Relaxed surfaces of NbO2 (P21/c)

Miller indices refer to the conventional cell with roughly a = 6.0 Å, b = 4.8 Å, c = 5.7 Å, beta = 122.0°. A slab's termination, or an adsorbate's site, needn't be the most stable one. Unless it was free, the lattice is the bulk crystal's, which may come from another functional.

A (001) slab (12 Nb and 24 O atoms), relaxed in r2SCAN+rVV10:
36
Lattice="4.8323 0 0 0 5.9861 0 0 0 28.9779" pbc="T T F"
O 4.334 5.931 7.419
O 4.259 3.06 7.469
Nb 4.577 1.495 8.449
Nb 0.232 4.511 8.697
O 1.159 2.805 9.156
O 1.102 0.23 9.305
O 3.602 4.471 9.827
O 3.378 1.502 9.861
Nb 2.243 3.189 10.81
Nb 2.348 5.813 10.901
O 1.3 1.496 11.776
O 1.17 4.541 11.953
O 3.65 2.975 12.182
O 3.717 0.004 12.28
Nb 4.806 1.644 13.198
Nb 4.612 4.333 13.376
O 0.832 5.957 14.236
O 0.974 3.055 14.371
O 3.39 1.428 14.607
O 3.248 4.512 14.742
Nb 2.196 0.15 15.602
Nb 2.39 2.84 15.78
O 1.301 4.479 16.698
O 1.234 1.509 16.796
O 3.586 5.928 17.024
O 3.716 2.987 17.201
Nb 4.764 4.657 18.077
Nb 4.659 1.294 18.168
O 0.962 2.981 19.117
O 1.186 0.012 19.151
O 3.519 4.254 19.672
O 3.576 1.679 19.822
Nb 2.648 5.958 20.281
Nb 2.161 2.988 20.529
O 1.842 1.424 21.509
O 1.918 4.538 21.559

A (010) slab (12 Nb and 24 O atoms), relaxed in r2SCAN+rVV10:
36
Lattice="5.6801 0 0 2.5284 5.0892 0 0 0 29.0728" pbc="T T F"
O 7.819 4.958 7.4
O 3.676 2.187 7.473
Nb 3.199 3.754 8.367
Nb 4.993 1.313 8.814
O 5.041 3.307 9.149
O 1.051 0.395 9.372
O 2.121 3.059 9.748
O 3.754 0.596 9.94
Nb 6.096 3.568 10.848
Nb 1.874 1.376 10.963
O 4.427 4.456 11.804
O 5.868 1.968 12.06
O 7.205 4.488 12.205
O 3.132 1.953 12.323
Nb 3.192 3.927 13.241
Nb 4.792 1.038 13.427
O 4.783 3.028 14.296
O 0.842 0.424 14.439
O 2.107 2.968 14.634
O 3.519 0.483 14.777
Nb 6.057 3.582 15.646
Nb 1.927 1.382 15.832
O 4.396 4.497 16.75
O 5.941 1.943 16.868
O 7.132 4.512 17.013
O 3.163 1.911 17.269
Nb 3.138 3.921 18.109
Nb 4.832 1.023 18.225
O 5.019 3.14 19.133
O 0.857 0.515 19.325
O 2.315 2.94 19.701
O 3.777 0.763 19.923
Nb 6.257 3.858 20.259
Nb 1.935 1.209 20.705
O 4.94 4.732 21.6
O 6.555 2.413 21.672

A (011) slab (12 Nb and 24 O atoms), relaxed in r2SCAN+rVV10:
36
Lattice="5.9861 0 0 2.9906 6.8317 0 0 0 24.6784" pbc="T T F"
O 5.894 0.016 7.604
O 5.941 6.806 7.616
Nb 1.387 0.132 8.714
O 4.465 1.935 8.723
O 1.525 2.122 8.677
O 7.512 4.7 8.698
O 4.454 4.87 8.667
Nb 7.373 6.682 8.824
Nb 5.821 3.41 8.912
Nb 3.116 3.408 9.125
O 0.013 0.031 10.242
O 5.928 6.773 10.253
O 5.988 3.431 10.774
O 3.004 3.43 10.959
Nb 0.138 0.039 12.339
O 4.441 1.346 12.331
O 1.617 1.535 12.321
Nb 4.665 3.331 12.346
Nb 7.307 3.505 12.332
O 7.531 5.49 12.348
Nb 5.848 6.798 12.34
O 4.369 5.301 12.357
O 2.983 3.406 13.72
O 5.985 3.405 13.904
O 0.058 0.063 14.425
O 5.973 6.806 14.436
Nb 2.87 3.428 15.553
Nb 6.151 3.426 15.766
Nb 4.6 0.154 15.854
O 1.532 1.966 16.012
O 4.46 2.137 15.98
O 4.461 4.715 16.001
O 7.508 4.902 15.955
Nb 4.599 6.705 15.964
O 0.045 0.03 17.063
O 6.078 6.821 17.074

A (100) slab (12 Nb and 24 O atoms), relaxed in r2SCAN+rVV10:
36
Lattice="4.8323 0 0 0 5.6827 0 0 0 29.0763" pbc="T T F"
O 1.353 0.395 7.47
O 1.063 3.236 7.47
Nb 2.205 2.096 8.348
Nb 0.211 4.937 8.348
O 3.753 0.789 8.727
O 3.496 3.63 8.727
O 1.298 1.982 10.126
O 1.118 4.824 10.126
Nb 4.683 0.64 10.614
Nb 2.566 3.481 10.614
O 3.88 2.437 11.514
O 3.368 5.278 11.514
O 0.944 0.707 12.477
O 1.472 3.549 12.477
Nb 0.123 2.509 13.366
Nb 2.294 5.351 13.366
O 3.512 1.177 13.895
O 3.737 4.018 13.895
O 1.096 2.292 15.182
O 1.32 5.134 15.182
Nb 2.539 0.96 15.71
Nb 4.71 3.801 15.71
O 3.36 2.762 16.599
O 3.888 5.603 16.599
O 1.464 1.033 17.562
O 0.952 3.874 17.562
Nb 2.267 2.829 18.462
Nb 0.149 5.671 18.462
O 3.714 1.487 18.95
O 3.534 4.328 18.95
O 1.336 2.681 20.349
O 1.08 5.522 20.349
Nb 4.621 1.374 20.729
Nb 2.627 4.215 20.729
O 3.479 0.233 21.606
O 3.769 3.074 21.606
